Relaxed crystal structures

CaBi (P63/mmc), relaxed in r2SCAN+rVV10:
{"group": "P6_3/mmc", "cell": {"a": 4.895, "c": 6.596}, "sites": [["Ca", "2c", "1/3", "2/3", 0.25], ["Bi", "2a", 0, 0, 0]]}

CaTh2Bi3 (Immm), relaxed in r2SCAN+rVV10:
{"group": "Immm", "cell": {"a": 4.576, "b": 6.454, "c": 13.722}, "sites": [["Ca", "2a", 0, 0, 0], ["Th", "4i", 0, 0, 0.334], ["Bi", "2d", 0.5, 0, 0.5], ["Bi", "4j", 0.5, 0, 0.1661]]}

Ca3ZnO (R-3c), relaxed in r2SCAN+rVV10:
{"group": "R-3c", "cell": {"a": 6.765, "c": 16.553}, "sites": [["Ca", "18e", 0.5279, 0, 0.25], ["Zn", "6a", 0, 0, 0.25], ["O", "6b", 0, 0, 0]]}
